Relaxed structures: F-43m NbRuSb(110) on Fm-3m MnS(100)

3 cells of NbRuSb(110) on 3 of MnS(100), with [1-1-2] along [01-1]; the film is strained by +2.7% and −3.6% in the plane and +0.7% along its normal. The learned potential PET-MAD placed the film on the substrate, for up to three pairs of terminations. DFT then relaxed up to 6 Å on each side of the interface, with the rest of the substrate held and the rest of the film rigid, and the same atoms of each slab alone.

The interface (42 Mn, 33 Nb, 33 Ru, 42 S and 33 Sb atoms), relaxed in r2SCAN+rVV10:
183
Lattice="0 7.261 0 -10.9381 0 0 0 0 53.76" pbc="T T F"
S -9.116 1.75 6.756
S -5.47 1.75 6.756
S -1.824 1.75 6.756
S -9.116 5.382 6.756
S -5.47 5.382 6.756
S -1.824 5.382 6.756
Mn -7.295 3.568 6.943
Mn -3.648 3.568 6.943
Mn -0.003 3.568 6.943
Mn -7.294 7.199 6.941
Mn -3.648 7.199 6.941
Mn -0.002 7.199 6.941
Mn -9.116 1.754 9.376
Mn -5.47 1.754 9.376
Mn -1.824 1.754 9.376
Mn -9.116 5.384 9.375
Mn -5.47 5.384 9.375
Mn -1.824 5.384 9.375
S -7.293 3.567 9.46
S -3.647 3.567 9.46
S 0 3.567 9.46
S -7.292 7.198 9.457
S -3.646 7.198 9.457
S 0 7.198 9.457
S -9.115 1.753 12.032
S -5.469 1.753 12.032
S -1.823 1.753 12.032
Mn -7.292 3.568 12.032
Mn -3.646 3.568 12.032
Mn 0 3.568 12.032
S -9.115 5.383 12.032
S -5.469 5.383 12.032
S -1.823 5.383 12.032
Mn -7.292 7.199 12.032
Mn -3.646 7.199 12.032
Mn 0 7.199 12.032
Mn -9.115 1.768 14.604
Mn -5.469 1.768 14.604
Mn -1.823 1.768 14.604
S -7.292 3.584 14.604
S -3.646 3.584 14.604
S 0 3.584 14.604
Mn -9.115 5.399 14.604
Mn -5.469 5.399 14.604
Mn -1.823 5.399 14.604
S -7.292 7.214 14.604
S -3.646 7.214 14.604
S 0 7.214 14.604
S -9.115 1.784 17.177
S -5.469 1.784 17.177
S -1.823 1.784 17.177
Mn -7.292 3.599 17.177
Mn -3.646 3.599 17.177
Mn 0 3.599 17.177
S -9.115 5.415 17.177
S -5.469 5.415 17.177
S -1.823 5.415 17.177
Mn -7.292 7.23 17.177
Mn -3.646 7.23 17.177
Mn 0 7.23 17.177
Mn -9.1 1.818 19.709
Mn -9.133 5.402 19.739
Mn -5.467 1.775 19.757
Mn -1.845 1.77 19.796
S -7.279 3.634 19.789
S -3.629 3.616 19.78
S -0.026 3.64 19.806
Mn -5.462 5.39 19.828
Mn -1.81 5.463 19.796
S -10.925 7.235 19.77
S -7.274 7.168 19.758
S -3.66 7.211 19.825
S -8.994 1.803 22.115
S -5.429 1.717 22.329
Mn -7.313 7.252 22.325
Mn -10.879 0.161 22.374
S -1.859 1.888 22.367
Mn -10.886 3.549 22.45
Mn -7.249 3.53 22.421
Mn -3.63 3.666 22.366
S -5.52 5.325 22.505
S -1.73 5.586 22.475
Mn -3.647 7.238 22.547
S -9.274 5.434 22.709
Ru -2.574 1.657 24.778
Nb -5.248 1.862 24.841
Ru -6.168 4.249 24.884
Ru -9.895 6.624 24.925
Nb -1.618 6.567 24.893
Sb -10.745 1.96 25.029
Nb -8.876 4.287 25.014
Sb -3.436 4.274 25.137
Sb -7.12 6.817 25.093
Nb -8.9 0.655 27.144
Sb -3.425 0.682 27.106
Nb -1.579 3.038 27.146
Sb -7.056 3.106 27.127
Ru -6.083 0.67 27.208
Ru -9.741 3.094 27.199
Sb -10.738 5.531 27.161
Nb -5.22 5.511 27.161
Ru -2.447 5.492 27.234
Nb -5.201 1.877 29.331
Ru -2.469 1.874 29.316
Nb -8.845 4.299 29.343
Ru -6.123 4.301 29.326
Ru -9.762 6.721 29.331
Nb -1.563 6.717 29.341
Sb -10.729 1.91 29.361
Sb -3.444 4.321 29.368
Sb -7.086 6.759 29.352
Nb -8.858 0.67 31.525
Ru -6.113 0.668 31.526
Sb -3.43 0.707 31.526
Ru -9.759 3.088 31.526
Sb -7.076 3.127 31.526
Nb -1.565 3.09 31.525
Sb -10.722 5.547 31.526
Nb -5.212 5.51 31.525
Ru -2.467 5.509 31.526
Sb -10.722 1.917 33.715
Nb -5.212 1.88 33.714
Ru -2.467 1.878 33.715
Nb -8.858 4.3 33.714
Ru -6.113 4.298 33.715
Sb -3.43 4.337 33.715
Ru -9.759 6.719 33.715
Nb -1.565 6.72 33.714
Sb -7.076 6.757 33.715
Nb -8.858 0.67 35.902
Ru -6.113 0.668 35.903
Sb -3.43 0.707 35.903
Ru -9.759 3.088 35.903
Sb -7.076 3.127 35.903
Nb -1.565 3.09 35.902
Sb -10.722 5.547 35.903
Nb -5.212 5.51 35.902
Ru -2.467 5.509 35.903
Sb -10.722 1.917 38.092
Nb -5.212 1.88 38.091
Ru -2.467 1.878 38.092
Nb -8.858 4.3 38.091
Ru -6.113 4.298 38.092
Sb -3.43 4.337 38.092
Ru -9.759 6.719 38.092
Nb -1.565 6.72 38.091
Sb -7.076 6.757 38.092
Nb -8.858 0.67 40.279
Ru -6.113 0.668 40.28
Sb -3.43 0.707 40.28
Ru -9.759 3.088 40.28
Sb -7.076 3.127 40.28
Nb -1.565 3.09 40.279
Sb -10.722 5.547 40.28
Nb -5.212 5.51 40.279
Ru -2.467 5.509 40.28
Nb -5.207 1.89 42.439
Ru -2.461 1.882 42.442
Nb -8.853 4.311 42.439
Ru -6.107 4.302 42.442
Ru -9.753 6.722 42.442
Nb -1.561 6.731 42.439
Sb -10.718 1.92 42.479
Sb -3.426 4.341 42.479
Sb -7.072 6.761 42.479
Ru -6.086 0.713 44.644
Sb -3.442 0.705 44.591
Ru -9.732 3.134 44.644
Sb -7.088 3.125 44.591
Sb -10.734 5.545 44.591
Ru -2.44 5.554 44.644
Nb -8.855 0.659 44.704
Nb -1.563 3.079 44.704
Nb -5.209 5.5 44.704
Nb -5.193 1.944 46.688
Ru -2.463 1.886 46.676
Ru -6.109 4.306 46.676
Nb -8.839 4.365 46.688
Ru -9.755 6.727 46.676
Nb -1.547 6.785 46.688
Sb -10.669 2.024 46.986
Sb -3.377 4.444 46.986
Sb -7.023 6.865 46.986

The strained slab of F-43m NbRuSb(110) alone (33 Nb, 33 Ru and 33 Sb atoms), relaxed in r2SCAN+rVV10:
99
Lattice="0 7.261 0 -10.9381 0 0 0 0 35.84" pbc="T T F"
Sb -10.653 2.101 6.762
Sb -3.361 4.521 6.762
Sb -7.007 6.941 6.762
Ru -2.496 1.929 7.152
Nb -5.222 1.972 7.154
Ru -6.143 4.35 7.152
Nb -8.868 4.392 7.154
Ru -9.789 6.77 7.152
Nb -1.576 6.812 7.154
Nb -8.865 0.63 9.115
Nb -1.573 3.05 9.115
Nb -5.219 5.471 9.115
Ru -6.092 0.702 9.155
Sb -3.453 0.691 9.229
Ru -9.738 3.122 9.155
Sb -7.099 3.111 9.229
Sb -10.745 5.531 9.229
Ru -2.446 5.543 9.155
Sb -10.714 1.925 11.344
Sb -3.422 4.345 11.344
Sb -7.068 6.766 11.344
Nb -5.205 1.89 11.375
Ru -2.463 1.883 11.372
Nb -8.851 4.31 11.375
Ru -6.109 4.303 11.372
Ru -9.755 6.723 11.372
Nb -1.559 6.73 11.376
Nb -8.852 0.677 13.543
Ru -6.107 0.675 13.544
Sb -3.425 0.714 13.544
Ru -9.754 3.095 13.544
Sb -7.071 3.134 13.544
Nb -1.56 3.097 13.543
Nb -5.206 5.517 13.543
Ru -2.461 5.516 13.544
Sb -10.717 5.554 13.544
Sb -10.717 1.924 15.733
Nb -5.206 1.887 15.732
Ru -2.461 1.885 15.732
Nb -8.852 4.307 15.732
Ru -6.107 4.306 15.732
Sb -3.425 4.344 15.733
Ru -9.754 6.726 15.732
Nb -1.56 6.728 15.732
Sb -7.071 6.764 15.733
Nb -8.852 0.677 17.92
Ru -6.107 0.675 17.921
Sb -3.425 0.714 17.921
Ru -9.754 3.095 17.921
Sb -7.071 3.134 17.921
Nb -1.56 3.097 17.92
Nb -5.206 5.517 17.92
Ru -2.461 5.516 17.921
Sb -10.717 5.554 17.921
Sb -10.717 1.924 20.11
Nb -5.206 1.887 20.108
Ru -2.461 1.885 20.109
Nb -8.852 4.307 20.108
Ru -6.107 4.306 20.109
Sb -3.425 4.344 20.11
Ru -9.754 6.726 20.109
Nb -1.56 6.728 20.108
Sb -7.071 6.764 20.11
Nb -8.852 0.677 22.297
Ru -6.107 0.675 22.298
Sb -3.425 0.714 22.298
Ru -9.754 3.095 22.298
Sb -7.071 3.134 22.298
Nb -1.56 3.097 22.297
Nb -5.206 5.517 22.297
Ru -2.461 5.516 22.298
Sb -10.717 5.554 22.298
Sb -10.712 1.927 24.497
Nb -5.202 1.897 24.456
Ru -2.455 1.889 24.459
Nb -8.848 4.318 24.456
Ru -6.102 4.309 24.459
Sb -3.42 4.348 24.497
Ru -9.748 6.729 24.459
Nb -1.556 6.738 24.456
Sb -7.066 6.768 24.497
Sb -3.437 0.712 26.609
Sb -7.083 3.132 26.609
Sb -10.729 5.553 26.609
Nb -8.85 0.666 26.722
Ru -6.081 0.721 26.662
Ru -9.727 3.141 26.662
Nb -1.558 3.086 26.722
Nb -5.204 5.507 26.722
Ru -2.435 5.561 26.662
Ru -2.458 1.893 28.693
Nb -5.188 1.951 28.705
Ru -6.104 4.314 28.693
Nb -8.834 4.372 28.705
Ru -9.75 6.734 28.693
Nb -1.542 6.792 28.705
Sb -10.664 2.031 29.004
Sb -3.372 4.452 29.004
Sb -7.018 6.872 29.004
